Relaxed surfaces of Sb5Se5S2 (C2/m)

Miller indices refer to the conventional cell with roughly a = 13.6 Å, b = 4.2 Å, c = 12.4 Å, beta = 105.6°. A slab's termination, or an adsorbate's site, needn't be the most stable one. Unless it was free, the lattice is the bulk crystal's, which may come from another functional.

A (313) slab (16 S, 40 Sb and 40 Se atoms), relaxed in r2SCAN+D4 with the first 20 atoms held:
96
Lattice="9.158 0 0 -2.8478 16.3014 0 0 0 32.725" pbc="T T F"
Sb 3.06 5.7 14.592
Se 6.813 8.938 14.635
Se 0.614 13.591 15.004
Se 0.277 6.031 15.268
Sb 3.432 14.182 15.268
Se 6.251 14.772 15.531
Se 2.899 3.124 15.9
Sb 6.652 6.363 15.943
Sb 3.927 10.452 16.319
S 5.418 0.193 16.372
S 1.417 9.75 16.353
Sb 0.059 15.792 16.406
Sb 0.182 3.58 16.782
Se 3.935 6.819 16.825
Se 6.894 11.472 17.194
Se 6.557 3.912 17.457
Sb 0.554 12.062 17.457
Se 3.373 12.653 17.721
Se 0.021 1.005 18.09
Sb 3.774 4.243 18.133
Se 5.364 11.581 7.332
Sb 8.601 2.598 7.379
S 6.317 1.655 7.54
Sb 2.906 12.018 7.984
Se 2.806 3.706 8.477
Sb 5.483 4.194 8.55
Se -0.356 12.429 8.689
Se -0.759 4.674 8.922
Se 2.43 9.653 9.09
Sb 6.274 12.904 9.376
S 0.941 16.06 9.712
Sb 6.215 0.455 9.779
S 4.986 6.258 10.011
Sb -0.448 10.206 9.963
Sb 2.549 6.14 10.196
Se 3.308 13.13 10.283
Se 0.161 1.438 10.575
Sb 2.806 2.18 10.69
Se 5.757 2.813 10.896
Se 6.317 10.918 11.114
Sb -0.535 3.83 11.489
Sb 3.132 10.591 11.476
Se -0.731 7.182 11.555
S -1.776 14.283 11.902
S 2 4.409 11.968
Sb 0.724 14.866 12.046
Se 0.595 11.017 12.246
Sb 5.952 7.711 12.393
Se 2.815 7.82 12.472
Se 3.601 15.861 12.862
Sb 0.128 0.183 13.263
Se 2.973 0.741 13.394
Se 5.688 5.331 13.558
Sb 0.277 8.342 13.683
Sb 6.683 12.717 13.794
S 4.067 11.797 14.182
Sb 5.891 1.694 14.369
S 8.332 2.285 14.514
S 7.66 7.657 18.211
Sb 0.944 8.249 18.356
S -0.08 14.447 18.543
Sb 6.462 13.528 18.931
Sb 6.557 1.601 19.042
Se 1.146 4.612 19.167
Se 3.861 9.202 19.331
Sb 6.706 9.76 19.462
Se 0.385 10.383 19.863
Se 4.019 2.123 20.253
Sb 0.882 2.232 20.332
Se 3.391 15.228 20.479
Sb 3.263 11.378 20.679
S 4.835 5.534 20.757
S 5.763 11.961 20.823
Se 7.565 2.761 21.17
Sb 7.369 6.112 21.236
Sb 0.854 15.653 21.249
Se -2.331 15.326 21.611
Se 1.077 7.13 21.829
Sb 4.029 7.763 22.035
Se 6.674 8.505 22.15
Se 0.679 13.114 22.442
Sb 4.285 3.803 22.529
S 1.848 3.684 22.714
Sb 4.435 16.038 22.762
Sb 0.619 9.488 22.946
S 3.046 10.185 23.013
Sb -2.287 13.341 23.349
Se 4.404 0.29 23.635
Se 7.593 5.268 23.803
Se 4.343 13.815 24.036
Sb 1.352 5.748 24.175
Se 4.029 6.237 24.248
Sb 1.081 14.226 24.741
S 0.518 8.288 25.185
Sb 7.391 7.345 25.346
Se -1.377 14.664 25.393

A (201) slab (12 S, 30 Sb and 30 Se atoms), relaxed in r2SCAN+rVV10 with the first 28 atoms held:
72
Lattice="8.3854 0 0 -2.0964 15.269 0 0 0 28.7848" pbc="T T F"
Se 2.096 0.764 11.514
Se 6.289 0.764 11.514
Se 0 9.777 12.206
Se 4.193 9.777 12.206
Se 0 3.522 12.898
Se 4.193 3.522 12.898
Sb 2.096 11.509 13.154
Sb 6.289 11.509 13.154
Se 0 13.364 13.877
Se 4.193 13.364 13.877
Sb 0 1.065 13.961
Sb 4.193 1.065 13.961
S 2.096 6.906 14.075
S 6.289 6.906 14.075
Sb 2.096 4.286 14.738
Sb 6.289 4.286 14.738
S 2.096 1.665 15.401
S 6.289 1.665 15.401
Sb 0 7.506 15.516
Sb 4.193 7.506 15.516
Se 2.096 10.476 15.6
Se 6.289 10.476 15.6
Sb 0 12.331 16.322
Sb 4.193 12.331 16.322
Se 0 5.049 16.579
Se 4.193 5.049 16.579
Se 2.096 14.063 17.271
Se 6.289 14.063 17.271
Se 2.114 4.944 7.637
Se 6.249 4.999 7.578
Sb 4.177 6.539 7.944
Se 4.179 14.375 7.877
Se 0.003 14.551 7.851
Sb -0.046 6.716 8.066
S -0.026 2.446 8.792
S 4.22 2.411 8.796
Se 1.999 9.028 8.832
Se 6.413 8.996 8.819
Sb 4.192 11.988 9.062
Sb -1.955 15.1 9.54
Sb 1.965 15.114 9.539
Sb 0.041 10.738 9.641
Sb 2.09 3.119 10.122
Sb 6.295 3.042 10.257
S 2.217 12.488 10.462
S 6.146 12.521 10.47
Se -0.012 6.117 10.59
Se 4.19 6.152 10.551
Sb 2.196 7.964 11.226
Sb 6.219 7.954 11.222
Se 1.988 7.874 17.835
Se 6.333 7.89 17.796
Sb 2.022 0.479 17.943
Sb 6.188 0.464 18.506
Se 0.07 2.414 18.777
Se 4.165 2.429 18.903
Sb 1.761 5.495 18.921
Sb 6.242 5.557 19.011
S 0.033 11.393 19.131
S 4.196 11.532 19.192
Sb 0.029 9.135 19.782
Sb 4.224 8.589 19.923
S -0.078 5.879 20.5
S 4.387 6.16 20.601
Se -0.109 14.955 20.771
Se 4.088 14.872 20.875
Sb 2.732 11.985 21.11
Sb 5.642 11.983 21.125
Sb 0.641 1.914 21.224
Sb 3.576 1.724 21.285
Se 2.246 9.353 21.629
Se 6.132 9.402 21.647

A (31-3) slab (10 S, 25 Sb and 25 Se atoms), relaxed in r2SCAN+rVV10 with the first 20 atoms held:
60
Lattice="9.1422 0 0 -1.8525 13.5507 0 0 0 27.4451" pbc="T T F"
Se 6.252 6.608 11.459
Se 3.438 1.14 11.599
S 2.513 4.776 11.782
Sb 0.498 0.03 12.375
Sb -0.009 4.624 12.452
S 5.266 13.429 13.045
Se 6.194 3.515 13.228
Se 1.527 11.597 13.368
Sb 4.239 10.618 13.579
Sb 3.374 3.103 13.723
Se 7.018 9.879 13.723
Sb 0.656 9.139 13.866
Se 3.368 8.16 14.077
Se 0.554 2.692 14.217
S -0.371 6.328 14.4
Sb 6.756 1.582 14.993
Sb 6.249 6.176 15.07
S 4.235 1.43 15.663
Se 3.309 5.066 15.846
Se -1.357 13.149 15.986
S 1.841 10.445 7.799
Se 2.668 0.361 8.01
Sb 4.122 9.487 8
Se 7.164 8.616 8.262
Sb -1.682 12.975 8.305
Sb 0.706 7.645 8.411
Se 3.431 6.995 8.459
Se -0.137 5.195 8.944
Sb 6.522 6.028 8.886
Se 4.367 13.185 8.859
S 5.307 3.276 9.158
Sb 2.931 2.722 9.596
Sb 2.054 12.17 9.602
S -1.219 11.885 10.415
Se -0.081 1.935 10.628
Se 4.334 10.022 10.715
Sb 6.312 1.527 10.818
Sb 7.086 9.202 10.941
Se 0.748 8.398 11.02
Sb 3.41 7.436 11.368
Sb 1.484 12.321 16.077
Se 4.147 11.359 16.425
Sb 6.951 10.555 16.504
Sb 0.435 4.679 16.627
Se 0.561 9.735 16.73
Se 6.829 4.271 16.817
S 6.114 7.873 17.03
Sb 3.816 3.484 17.849
Sb 2.841 7.587 17.843
S 1.441 2.931 18.287
Se 6.884 1.012 18.501
Sb 0.225 0.178 18.559
Se 0.528 6.572 18.586
Sb 4.189 12.112 19.034
Se 1.464 12.762 18.986
Sb 6.577 6.782 19.14
Se 6.873 11.141 19.183
Se 4.079 5.845 19.435
Sb 0.773 10.27 19.445
S 3.054 9.312 19.646

A (001) slab (2 S, 5 Sb and 5 Se atoms), relaxed in r2SCAN+rVV10 with the first 4 atoms held:
12
Lattice="4.1927 0 0 -2.0964 6.6353 0 0 0 24.1963" pbc="T T F"
Se 0 4.656 10.459
S 0 1.186 12.199
Sb 2.096 2.673 12.671
Se 0 4.737 14.022
Se 2.096 5.306 7.187
Sb 0 3.637 8.089
Se 2.096 1.683 8.967
Sb 2.096 6.546 9.552
Sb 0 0.045 14.647
Se 2.096 1.88 15.235
Sb 0 4.122 16.563
S 2.096 5.533 17.12

A (10-1) slab (12 S, 30 Sb and 30 Se atoms), relaxed in r2SCAN+rVV10 with the first 24 atoms held:
72
Lattice="8.3854 0 0 0 15.3871 0 0 0 28.3174" pbc="T T F"
Se 2.096 5.027 12.167
Se 6.289 5.027 12.167
Se 2.096 11.175 12.346
Se 6.289 11.175 12.346
Sb 0 2.656 12.848
Sb 4.193 2.656 12.848
Sb 2.096 13.753 12.983
Sb 6.289 13.753 12.983
S 0 7.79 13.608
S 4.193 7.79 13.608
S 2.096 1.328 13.667
S 6.289 1.328 13.667
Sb 0 10.753 14.292
Sb 4.193 10.753 14.292
Sb 2.096 6.462 14.426
Sb 6.289 6.462 14.426
Se 0 13.33 14.929
Se 4.193 13.33 14.929
Se 0 4.092 15.108
Se 4.193 4.092 15.108
Sb 2.096 2.394 16.151
Sb 6.289 2.394 16.151
Se 2.096 10.087 16.151
Se 6.289 10.087 16.151
Se 0.004 0.032 7.336
Se 4.231 0.033 7.322
Se 8.315 9.648 7.304
Se 4.254 9.659 7.293
Sb 6.279 8.045 7.752
Sb 2.088 7.261 7.918
Sb 0.373 2.595 7.996
Sb 3.843 2.586 7.982
S 6.298 12.501 8.244
S 2.091 12.258 8.255
S 0.197 5.741 8.593
S 4.005 5.753 8.593
Sb 6.292 15.176 9.09
Se 6.297 2.633 9.247
Sb 2.097 14.675 9.191
Sb 4.33 11.303 9.358
Sb 8.275 11.31 9.361
Se 2.116 2.26 9.915
Se 2.087 8.506 10.253
Se 6.272 8.585 10.296
Sb 0.043 6.688 10.973
Sb 4.193 6.699 10.953
Se 0.082 14.257 11.081
Se 4.151 14.277 11.093
Se 4.257 0.597 17.064
Se 0.13 0.73 17.212
Se 8.25 6.746 17.336
Se 4.13 6.755 17.529
Sb 1.802 13.929 17.588
Sb 6.166 13.915 17.821
Sb 8.188 9.195 17.943
Sb 4.157 9.379 18.09
S 1.957 3.744 18.531
S 6.194 3.534 18.572
S 4.22 12.426 18.552
S 0.158 12.434 18.751
Sb 4.398 1.617 19.511
Sb 5.951 6.33 19.501
Sb 2.022 6.098 19.612
Sb 8.346 2.908 19.806
Se 6.186 9.025 19.966
Se 2.236 15.095 20.044
Se 2.181 9.238 20.134
Se 6.234 15.215 20.086
Sb 1.228 11.527 20.829
Sb 3.696 13.092 20.848
Se 0.065 5.042 21.249
Se 4.039 5.595 21.198

A (31-1) slab (8 S, 20 Sb and 20 Se atoms), relaxed in r2SCAN+rVV10 with the first 22 atoms held:
48
Lattice="9.1422 0 0 3.916 11.6859 0 0 0 25.3564" pbc="T T F"
Sb 9.134 2.358 10.706
Se 6.252 4.576 10.707
Se 6.194 1.018 10.903
Sb 3.54 5.546 10.957
Sb 3.374 0.429 11.16
Se 9.903 6.272 11.16
Sb 7.123 6.997 11.364
Se 4.47 11.526 11.418
Se 4.411 7.967 11.614
Sb 10.672 10.185 11.615
S 8.151 9.75 12.146
S 8.771 3.008 13.211
Sb 6.249 2.572 13.741
Se 3.368 4.791 13.743
Se 3.309 1.232 13.938
Sb 9.798 5.761 13.993
Sb 0.489 0.643 14.196
Se 7.018 6.486 14.196
Sb 4.239 7.211 14.399
Se 6.811 0.054 14.454
Se 10.669 8.182 14.649
Sb 7.788 10.4 14.65
S 5.394 2.727 7.656
Se 8.839 0.954 7.946
Sb 2.976 3.004 7.922
Se 8.86 4.363 7.857
Sb 6.313 5.104 8.101
Se 3.31 5.686 8.124
Sb 6.378 0 8.152
Se 7.093 11.554 8.437
Sb 9.739 6.733 8.524
Sb 4.799 10.391 8.585
Se 7.195 7.826 8.891
S 10.926 9.534 9.212
S 2.557 2.886 10.453
S 5.222 9.872 14.904
S 5.996 3.224 16.144
Se 9.726 4.931 16.465
Sb 2.98 2.367 16.772
Sb 7.182 6.025 16.832
Se 0.686 1.204 16.92
Sb 6.628 1.072 17.205
Se 4.469 7.072 17.232
Sb 10.608 7.653 17.256
Se 4.167 0.118 17.411
Sb 4.803 9.754 17.434
Se 8.061 8.394 17.5
S 11.527 10.031 17.701

A (310) slab (8 S, 20 Sb and 20 Se atoms), relaxed in r2SCAN+rVV10 with the first 16 atoms held:
48
Lattice="9.1422 0 0 -2.3419 11.8664 0 0 0 25.9617" pbc="T T F"
S 4.777 8.759 10.824
Se -0.006 3.556 11.099
Sb 6.424 4.43 11.589
Se 3.645 5.079 11.971
Sb 0.865 5.729 12.353
Se 7.295 6.602 12.843
S 2.513 1.4 13.119
Sb 4.414 8.747 13.412
Se 3.852 11.363 13.368
Sb -0.009 0.843 13.52
Sb 1.032 10.728 13.466
Se -1.788 10.092 13.564
S 1.893 8.19 13.813
Se 6.252 2.987 14.089
Sb 3.54 3.861 14.578
Se 0.761 4.51 14.961
Se 2.88 0.691 7.3
Sb 6.658 11.431 7.342
Sb 0.953 10.005 7.368
S 8.238 2.524 7.629
Se 4.205 10.526 7.631
Sb 5.852 3.118 7.833
S -1.361 9.218 7.81
Se 2.654 4.026 8.262
Sb 0.059 4.648 8.676
Se 6.321 5.49 8.868
Sb 3.48 6.204 9.536
Sb 2.921 1.334 9.873
S 5.413 1.983 9.99
Se 0.023 0.005 10.052
Se 0.967 7.132 10.103
Sb 3.99 11.069 10.182
Se 1.17 10.535 10.331
Sb -1.551 9.442 10.607
Sb 7.154 5.142 15.443
Se 4.424 6.099 15.884
S 8.827 0.896 15.99
Sb 6.426 0.117 16.201
Se 1.053 10.855 16.226
Sb 1.525 8.221 16.337
Se 4.658 9.453 16.5
Sb -1.773 10.049 16.45
S -0.874 7.682 16.568
Se 3.641 2.582 16.93
Sb 0.584 3.455 17.437
Se 7.238 3.993 17.848
Sb 4.057 4.827 18.173
Se 1.612 5.554 18.633

A (110) slab (6 S, 15 Sb and 15 Se atoms), relaxed in r2SCAN+rVV10 with the first 15 atoms held:
36
Lattice="6.9585 0 0 -3.0768 11.6974 0 0 0 25.9315" pbc="T T F"
Se 1.179 0.39 10.804
Sb -1.159 9.515 10.823
Se 1.256 3.939 11.124
Sb 2.4 6.269 11.681
S 4.564 2.118 12.021
Sb 2.619 11.365 12.175
S 3.75 8.915 12.33
Sb -1.044 4.764 12.67
Se 0.1 7.094 13.227
Sb 2.515 1.518 13.528
Se 0.177 10.643 13.547
Se 3.525 5.35 14.167
Se 6.874 0.058 14.788
Sb 4.536 9.182 14.807
Se -0.007 3.607 15.108
Se 2.381 4.027 7.262
Sb 3.312 6.553 7.617
S 6.017 2.498 8.311
Sb 3.716 11.383 8.411
Sb 0.265 4.742 8.674
S -2.195 9.094 8.66
Se 1.508 7.349 9.179
Sb 3.891 2.837 9.507
Se 1.499 11.077 9.628
Se 4.606 5.431 10.111
Sb 1.199 5.931 15.566
S 3.365 1.844 15.861
S 2.442 8.5 16.08
Sb 1.117 11.223 16.404
Sb 4.773 4.356 16.605
Se -1.158 6.77 17.243
Sb 0.648 0.868 17.411
Se -1.163 10.288 17.57
Se 2.376 5.238 18.052
Sb 3.478 7.556 18.173
Se 5.458 0.187 18.622

A (11-4) slab (10 S, 25 Sb and 25 Se atoms), relaxed in r2SCAN+rVV10 with the first 23 atoms held:
60
Lattice="6.9585 0 0 -1.1707 19.0124 0 0 0 26.339" pbc="T T F"
Sb 0.643 15.792 10.945
S 6.378 1.144 11.258
Se 1.806 4.544 11.694
Sb 6.465 6.289 11.845
Sb 3.824 13.649 11.759
Se 1.822 18.194 12.042
Se 4.076 7.865 12.17
Se 5.16 16.547 12.298
Sb 1.687 9.44 12.495
Sb 4.329 2.08 12.582
Se -0.613 11.185 12.647
S 1.774 14.585 13.082
Sb -0.62 18.95 13.396
S 5.115 4.302 13.71
Se 0.543 7.702 14.145
Sb 2.56 16.807 14.21
Sb 5.202 9.447 14.297
Se 1.729 2.34 14.494
Se 2.813 11.023 14.622
Se 5.067 0.693 14.75
Sb 0.424 12.598 14.947
Sb 3.065 5.238 15.033
Se 5.083 14.343 15.098
Se 4.184 11.8 7.359
Se 0.661 10.159 7.608
Se 6.29 1.001 7.737
Se 2.003 5.128 7.698
Sb 4.488 2.799 7.827
S 4.565 8.022 7.861
Sb 5.172 14.131 8.047
Sb 1.788 12.318 8.472
S -0.253 17.185 8.948
Sb 5.565 9.764 9.239
Se 2.985 1.53 9.426
Sb 1.054 3.406 9.462
Sb 3.337 6.496 9.486
Se 3.194 15.088 9.556
Sb 4.625 18.178 9.74
Se 5.23 4.598 9.82
Se -0.587 13.29 10.16
Se 0.626 8.094 10.262
S 2.658 11.647 10.726
S 0.487 17.609 15.493
Sb 6.341 2.984 15.988
S 4.063 7.214 16.618
Se -0.656 10.852 16.625
Sb 2.486 1.022 16.653
Se 0.506 5.486 16.718
Sb 3.894 12.161 16.933
Se 3.775 3.656 17.211
Sb 5.95 15.551 17.211
Sb 2.072 8.721 17.29
Se 3.709 17.125 17.369
Se 1.322 13.643 17.529
S 0.376 1.511 17.811
S 3.314 10.345 18.572
Sb 1.717 4.621 18.772
Sb 2.661 15.394 18.922
Sb 3.376 6.907 19.058
Se 4.817 13.931 19.103

A (31-2) slab (8 S, 20 Sb and 20 Se atoms), relaxed in r2SCAN+rVV10 with the first 15 atoms held:
48
Lattice="9.1422 0 0 1.0318 12.2814 0 0 0 26.0229" pbc="T T F"
Se 3.309 3.381 11.172
Sb 0.489 2.874 11.567
Se 6.811 2.367 11.963
Sb 3.872 1.117 12.485
S 5.886 5.88 12.917
Se 9.626 7.739 12.991
Sb 6.914 8.741 12.994
Se 4.134 9.494 13.011
Sb 1.355 10.247 13.029
Se 7.785 11.248 13.032
S 1.35 0.826 13.106
Sb 3.365 5.589 13.538
Se 0.425 4.339 14.06
Sb 6.747 3.832 14.456
Se 3.927 3.325 14.851
S 2.347 4.354 7.657
Sb 9.146 3.714 7.863
Se 5.979 2.589 8.347
Sb 3.158 2.175 8.598
Se 0.458 1.44 9.058
Sb 6.295 0.155 9.414
S 8.646 4.99 9.964
S 5.026 12.218 10.241
Se 3.244 6.858 10.303
Sb 0.821 7.834 10.34
Se 6.839 8.577 10.349
Sb 6.142 4.38 10.437
Sb 4.308 9.267 10.369
Se 1.389 10.421 10.427
Sb 1.109 2.38 15.718
S 7.712 1.605 15.847
S 3.211 6.778 15.808
Sb 4.134 9.519 16.049
Sb 7.603 11.152 15.961
Se 6.627 8.681 16.161
Se 0.952 10.034 16.189
Se 4.769 12.155 16.163
Sb 0.92 6.587 16.735
Se 6.806 4.99 16.973
Sb 4.227 4.626 17.421
Se 1.205 4.125 17.706
Sb 7.192 2.294 18.197
S 4.734 2.379 18.449
Se 3.827 9.395 18.663
Sb 1.04 10.538 18.743
Se 1.091 0.607 18.825
Se 7.801 11.849 18.764
Sb 4.607 11.969 18.756

A (31-2) slab (12 S, 30 Sb and 30 Se atoms), relaxed in r2SCAN+rVV10 with the first 15 atoms held:
72
Lattice="9.1422 0 0 1.0318 12.2814 0 0 0 31.7995" pbc="T T F"
Se 0.425 4.339 14.06
Sb 6.747 3.832 14.456
Se 3.927 3.325 14.851
Sb 0.987 2.075 15.373
S 3.002 6.838 15.805
Se 6.742 8.697 15.88
Sb 4.03 9.699 15.882
Se 1.25 10.452 15.9
Sb 7.613 11.205 15.917
Se 4.9 12.206 15.92
S 7.608 1.784 15.995
Sb 9.623 6.547 16.427
Se 6.683 5.297 16.949
Sb 3.863 4.79 17.344
Se 1.043 4.283 17.739
S 2.573 4.699 7.658
Sb 9.391 3.968 7.761
Se 6.223 2.936 8.258
Sb 3.422 2.476 8.467
Se 0.713 1.661 8.901
Sb 6.675 0.511 9.192
S 4.318 0.062 9.793
S 8.852 5.132 9.91
Sb 1.144 7.922 10.034
Sb 4.603 9.406 9.986
Se 7.056 8.488 10.087
Se 1.632 10.523 10.143
Se 3.581 7.025 10.339
Sb 6.403 4.534 10.531
Se 3.592 3.317 11.03
Sb 0.629 2.953 11.47
Se 7.069 2.372 11.858
Sb 3.986 0.789 12.192
Se 4.604 10.108 12.543
Se 0.669 7.753 12.603
S 1.47 0.833 12.732
Sb 7.092 8.798 12.708
Sb 1.421 10.435 12.762
Se 8.068 11.302 12.783
S 5.813 6.05 13.26
Sb 3.43 5.57 13.521
Sb 7.149 2.996 18.254
Se 3.997 9.57 18.487
Se 1.204 0.853 18.557
S 4.714 2.613 18.618
Sb 1.161 10.647 18.575
Se 7.791 11.608 18.582
Sb 4.721 12.234 18.598
S 9.172 7.858 18.667
Sb 6.604 7.467 19.188
Se 3.739 6.411 19.782
Sb 0.983 5.858 20.268
Se 7.243 5.382 20.757
Sb 4.44 4.434 21.403
S 6.494 8.767 21.459
S 1.855 3.681 21.592
Sb 7.382 11.517 21.618
Sb 0.687 0.867 21.699
Se 9.877 10.689 21.808
Se 4.193 11.965 21.788
Se 7.019 1.877 21.85
Sb 4.207 8.623 22.428
Se 0.969 7.009 22.822
Sb 7.456 6.73 23.227
Se 4.526 6.152 23.418
Sb 1.275 4.414 23.92
S 7.965 4.425 24.186
Sb 3.328 0.124 24.343
Se 0.878 1.477 24.307
Se 7.083 11.37 24.27
Sb 6.816 1.672 24.431
Se 4.316 2.517 24.473

A (21-1) slab (14 S, 35 Sb and 35 Se atoms), relaxed in r2SCAN+rVV10 with the first 31 atoms held:
84
Lattice="12.8013 0 0 6.0914 14.4678 0 0 0 26.1738" pbc="T T F"
Sb 9.571 4.001 10.91
S 7.616 10.043 10.991
Se 1.987 4.55 11.083
Se 4.492 7.314 11.149
S 11.664 1.821 11.242
Sb 9.709 7.863 11.323
Se 11.564 5.982 11.59
Sb 14.765 7.668 11.954
Sb 5.106 10.012 11.992
Se 11.506 10.012 11.992
Sb 8.247 12.356 12.03
Se 11.449 14.042 12.393
S 5.257 3.735 12.742
Sb 13.303 12.16 12.661
Se 5.719 12.71 12.834
Se 2.133 1.006 12.9
S 15.396 9.981 12.993
Sb 7.35 1.555 13.074
Se 15.296 14.142 13.341
Sb 12.406 1.36 13.704
Sb 2.746 3.704 13.743
Se 9.147 3.704 13.743
Sb 5.888 6.048 13.781
Se 9.09 7.734 14.144
Sb 10.944 5.853 14.412
S 8.989 11.895 14.493
Se 3.36 6.402 14.585
S 13.037 3.673 14.743
Se 5.865 9.165 14.651
Sb 11.082 9.715 14.825
Se 12.937 7.834 15.092
Se 6.364 4.167 7.36
Se 13.533 2.775 7.706
Se 3.286 5.481 7.713
Sb 8.865 1.875 7.781
S 10.597 0.193 7.92
Sb 8.053 5.979 7.945
S 6.373 8.009 7.937
Se 10.283 4.031 8.347
Se 9.931 8.63 8.532
Sb 7.637 10.03 8.493
Sb 13.713 5.149 8.738
Sb 3.701 8.321 8.736
S 4 1.747 9.075
Se 10.168 12.372 9.069
Sb 11.925 10.458 9.381
Se 6.984 13.628 9.416
Sb 4.683 4.118 9.542
Se 17.316 10.818 9.523
S 14.138 8.35 9.687
Sb 11.923 14.218 9.758
Sb 1.514 1.771 9.957
Se 7.846 1.943 10.185
Se 13.976 12.329 10.159
Sb 17.311 13.958 10.23
Se 7.691 5.917 10.558
Se 6.668 1.395 15.636
Sb 16.136 9.219 15.649
Sb 6.711 12.072 15.611
Sb 3.485 0.344 15.721
Se 12.577 11.968 15.713
S 6.608 5.369 16.071
Sb 14.706 13.953 16.078
Se 3.268 2.937 16.242
S 16.55 11.766 16.2
Sb 8.815 3.225 16.398
Se 1.037 0.095 16.543
Se 10.528 1.334 16.695
Sb 6.929 8.566 17.092
Se 10.679 5.162 17.219
Sb 12.969 3.719 17.307
Sb 4.484 5.251 17.32
Se 10.329 9.458 17.292
Sb 12.473 7.646 17.711
S 14.286 5.679 17.817
Se 4.531 8.069 18.005
Se 7.022 10.954 18.045
S 4.401 0.3 18.25
Sb 12.468 11.463 18.259
Se 14.252 9.551 18.386
Sb 16.624 11.898 18.638
Se 14.375 13.295 18.881
Sb 5.343 2.584 18.958
Sb 2.873 1.655 19.686

A (112) slab (8 S, 20 Sb and 20 Se atoms), relaxed in r2SCAN+rVV10 with the first 18 atoms held:
48
Lattice="6.9585 0 0 -0.5506 14.7074 0 0 0 27.9315" pbc="T T F"
Sb 0 0 12.047
Sb 4.926 8.254 12.039
Sb 1.482 6.453 12.055
Se 3.966 13.357 12.809
Sb 1.367 11.447 13.077
S 5.828 2.143 13.245
Se 2.519 4.16 13.477
Se 6.052 6.135 13.631
Se 2.626 8.11 13.785
S 6.276 10.127 14.018
Sb 3.778 0.823 14.186
Se 0.628 13.62 14.454
Sb 0.219 4.015 15.223
Sb 3.663 5.817 15.208
Sb 5.145 12.27 15.216
Se 2.703 10.919 15.977
Sb 0.104 9.009 16.245
S 4.014 14.412 16.413
Se 4.931 8.854 7.125
Se 1.478 10.965 7.57
S 0.489 14.22 7.914
Sb 2.778 8.732 8.65
Sb 6.012 10.442 8.818
Sb 1.116 1.856 8.974
Sb 1.988 12.951 9.292
Se 5.628 1.253 9.711
S 0.432 4.27 10.384
Se 3.72 6.5 10.425
Se 0.139 8.561 10.377
Se 3.595 10.304 10.549
S 0.16 12.27 11.001
Se 2.395 1.008 11.082
Sb 5.259 3.568 11.107
Se 1.194 1.795 16.523
Se 4.757 3.565 16.844
S 4.963 7.98 16.82
Se 1.435 5.591 17.099
Sb 1.965 13.019 17.43
Se 6.432 11.317 17.715
Sb 6.578 1.359 18.504
Sb 2.623 3.788 18.625
Sb 3.824 9.903 18.559
Sb 5.31 5.297 18.728
Se 1.598 8.464 19.135
S 2.998 12.236 19.468
Se -0.037 3.509 19.962
Sb 0.259 10.397 20.182
Se 5.122 9.057 20.724

A (112) slab (12 S, 30 Sb and 30 Se atoms), relaxed in r2SCAN+rVV10 with the first 18 atoms held:
72
Lattice="6.9585 0 0 -0.5506 14.7074 0 0 0 34.2689" pbc="T T F"
Sb 0.219 4.015 15.223
Sb 3.663 5.817 15.208
Sb 5.145 12.27 15.216
Se 2.703 10.919 15.977
Sb 0.104 9.009 16.245
S 4.014 14.412 16.413
Se 1.256 1.722 16.646
Se 4.789 3.697 16.8
Se 1.363 5.672 16.954
S 5.013 7.689 17.187
Sb 1.964 13.092 17.355
Se 6.324 11.182 17.623
Sb 5.914 1.578 18.392
Sb 2.4 3.379 18.377
Sb 3.882 9.832 18.384
Se 1.44 8.482 19.146
Sb 5.799 6.571 19.414
S 2.751 11.975 19.582
Se 4.842 9.039 7.045
Se 1.439 10.945 7.635
S 0.566 14.135 7.88
Sb 2.721 8.775 8.538
Sb 1.033 1.761 8.841
Sb 6.015 10.448 8.877
Sb 2.035 13.046 9.447
Se 5.615 1.279 9.798
Se -0.008 8.442 10.273
S 0.512 4.265 10.397
Se 3.722 6.284 10.355
Se 3.483 10.131 10.637
Se 2.37 0.971 10.948
S 0.263 12.199 11.054
Sb 5.364 3.766 11.465
Sb 6.896 0.014 11.947
Sb 1.542 6.167 11.931
Sb 4.791 8.144 11.932
Se 3.92 13.32 12.818
Sb 1.442 11.447 13.212
S 5.968 2.012 13.432
Se 5.91 5.792 13.437
Se 2.491 4.113 13.465
Se 2.574 7.961 13.916
S 6.28 10.111 13.994
Sb 3.784 0.785 14.173
Se 0.614 13.661 14.461
Se 3.476 1.186 19.698
Se -0.42 13.988 19.925
Se 0.065 3.218 20.164
S 3.707 5.302 20.417
Sb 0.588 10.667 20.445
Se 5.062 8.819 20.682
Sb 1.445 1.202 21.574
Sb 2.463 7.542 21.585
Sb 4.544 13.91 21.629
Se 0.18 6.196 22.145
Sb 4.486 4.224 22.646
S 1.493 9.721 22.669
Se 5.408 11.711 22.789
S 2.444 3.08 23.242
Se 1.95 13.536 23.162
Se 6.242 0.784 23.559
Sb 6.316 8.355 23.664
Se 3.857 6.564 24.041
Sb 3.861 11.096 24.772
Sb 1.134 5.215 24.955
Sb -0.01 13.65 25.006
Sb 3.18 0.365 25.14
Se 5.903 3.804 25.654
S 0.391 7.533 25.717
Se 4.131 13.184 26.297
Sb 4.568 5.802 26.569
Se 2.42 4.526 27.136
